Relaxed structures from a DFT study of rutile TiO2 with 2 Al for Ti and 1 O vacancy in 16 formula units; lowest arrangement found, (110) film strained 50% of the way to the lattice of SnO2

They can include metastable forms, forms that only their symmetry keeps from distorting, and reference structures, such as a clean host or a free molecule. Many lattices were held, and may come from another functional. Learned potentials proposed many of the starting structures, and made any amorphous part.

A crystal, started in the rutile structure (Al2Ti14O31), relaxed in PBEsol while clamped as a (110) film:
{"group": "Cm", "cell": {"a": 12.289, "b": 13.092, "c": 8.866, "beta": 133.85}, "sites": [["Al", "2a", 0.132, 0.5, 0.5105], ["Al", "2a", 0.3739, 0.5, 0.5107], ["O", "2a", 0.0856, 0, 0.6844], ["O", "2a", 0.093, 0.5, 0.6834], ["O", "2a", 0.1582, 0.5, 0.322], ["O", "2a", 0.1639, 0, 0.3334], ["O", "2a", 0.3483, 0.5, 0.7021], ["O", "2a", 0.3802, 0.5, 0.2925], ["O", "2a", 0.4069, 0, 0.2931], ["O", "4b", 0.096, 0.2504, 0.1962], ["O", "4b", 0.1104, 0.4051, 0.9857], ["O", "4b", 0.1206, 0.1473, 0.5032], ["O", "4b", 0.1256, 0.3493, 0.5031], ["O", "4b", 0.1267, 0.0967, 0.0066], ["O", "4b", 0.152, 0.2498, 0.8077], ["O", "4b", 0.3461, 0.2496, 0.1964], ["O", "4b", 0.3716, 0.3511, 0.5028], ["O", "4b", 0.3717, 0.0948, 0.9856], ["O", "4b", 0.3738, 0.1485, 0.5016], ["O", "4b", 0.377, 0.4033, 0.0068], ["O", "4b", 0.4015, 0.2526, 0.8068], ["Ti", "2a", 0.0212, 0.5, 0.0464], ["Ti", "2a", 0.0779, 0, 0.4504], ["Ti", "2a", 0.2191, 0.5, 0.9728], ["Ti", "2a", 0.249, 0, 0.9719], ["Ti", "2a", 0.3677, 0, 0.452], ["Ti", "2a", 0.4914, 0.5, 0.9873], ["Ti", "4b", 0.0186, 0.252, 0.5022], ["Ti", "4b", 0.133, 0.2403, 0.0018], ["Ti", "4b", 0.2684, 0.2539, 0.5021], ["Ti", "4b", 0.3831, 0.2592, 0.0008]]}

A crystal, started in the rutile structure (Al2Ti14O31), relaxed in r2SCAN+rVV10 while clamped as a (110) film:
{"group": "Cm", "cell": {"a": 12.284, "b": 13.049, "c": 8.86, "beta": 133.86}, "sites": [["Al", "2a", 0.1322, 0.5, 0.5099], ["Al", "2a", 0.3735, 0.5, 0.5101], ["O", "2a", 0.0849, 0, 0.6847], ["O", "2a", 0.0946, 0.5, 0.6838], ["O", "2a", 0.1585, 0.5, 0.3221], ["O", "2a", 0.1631, 0, 0.3311], ["O", "2a", 0.3482, 0.5, 0.7014], ["O", "2a", 0.3807, 0.5, 0.2935], ["O", "2a", 0.408, 0, 0.2942], ["O", "4b", 0.0965, 0.2506, 0.1959], ["O", "4b", 0.1105, 0.4048, 0.9851], ["O", "4b", 0.1216, 0.1476, 0.5036], ["O", "4b", 0.1261, 0.3493, 0.5029], ["O", "4b", 0.1273, 0.0968, 0.0067], ["O", "4b", 0.1527, 0.25, 0.8081], ["O", "4b", 0.3466, 0.2497, 0.1964], ["O", "4b", 0.3714, 0.0951, 0.985], ["O", "4b", 0.372, 0.3511, 0.5027], ["O", "4b", 0.3749, 0.1487, 0.5025], ["O", "4b", 0.3767, 0.4032, 0.007], ["O", "4b", 0.4022, 0.253, 0.8072], ["Ti", "2a", 0.0214, 0.5, 0.0462], ["Ti", "2a", 0.0786, 0, 0.4511], ["Ti", "2a", 0.2213, 0.5, 0.9725], ["Ti", "2a", 0.2471, 0, 0.9718], ["Ti", "2a", 0.3679, 0, 0.4524], ["Ti", "2a", 0.4915, 0.5, 0.987], ["Ti", "4b", 0.0173, 0.2523, 0.5025], ["Ti", "4b", 0.131, 0.2418, 0.002], ["Ti", "4b", 0.2669, 0.2547, 0.5021], ["Ti", "4b", 0.3808, 0.2578, 0.0005]]}

A crystal, started in the rutile structure (Al2Ti14O31), relaxed in LDA while clamped as a (110) film:
{"group": "Cm", "cell": {"a": 12.209, "b": 12.976, "c": 8.789, "beta": 133.97}, "sites": [["Al", "2a", 0.1327, 0.5, 0.5102], ["Al", "2a", 0.3741, 0.5, 0.5104], ["O", "2a", 0.0859, 0, 0.6843], ["O", "2a", 0.0933, 0.5, 0.6829], ["O", "2a", 0.1585, 0.5, 0.3212], ["O", "2a", 0.1629, 0, 0.3309], ["O", "2a", 0.3491, 0.5, 0.7027], ["O", "2a", 0.3798, 0.5, 0.2925], ["O", "2a", 0.4081, 0, 0.2928], ["O", "4b", 0.096, 0.2503, 0.196], ["O", "4b", 0.1107, 0.4045, 0.9855], ["O", "4b", 0.1217, 0.1473, 0.5034], ["O", "4b", 0.1263, 0.3491, 0.5031], ["O", "4b", 0.1273, 0.0967, 0.0075], ["O", "4b", 0.1521, 0.2498, 0.8079], ["O", "4b", 0.3462, 0.2498, 0.1962], ["O", "4b", 0.3717, 0.0953, 0.9853], ["O", "4b", 0.3725, 0.3507, 0.5029], ["O", "4b", 0.3743, 0.1483, 0.5015], ["O", "4b", 0.3759, 0.4034, 0.0071], ["O", "4b", 0.402, 0.2526, 0.8074], ["Ti", "2a", 0.0209, 0.5, 0.0441], ["Ti", "2a", 0.0783, 0, 0.4506], ["Ti", "2a", 0.2223, 0.5, 0.9736], ["Ti", "2a", 0.2491, 0, 0.9732], ["Ti", "2a", 0.368, 0, 0.4516], ["Ti", "2a", 0.4944, 0.5, 0.9903], ["Ti", "4b", 0.0177, 0.2518, 0.5022], ["Ti", "4b", 0.1299, 0.2421, 0.0015], ["Ti", "4b", 0.2673, 0.254, 0.5021], ["Ti", "4b", 0.38, 0.2583, 0.0009]]}
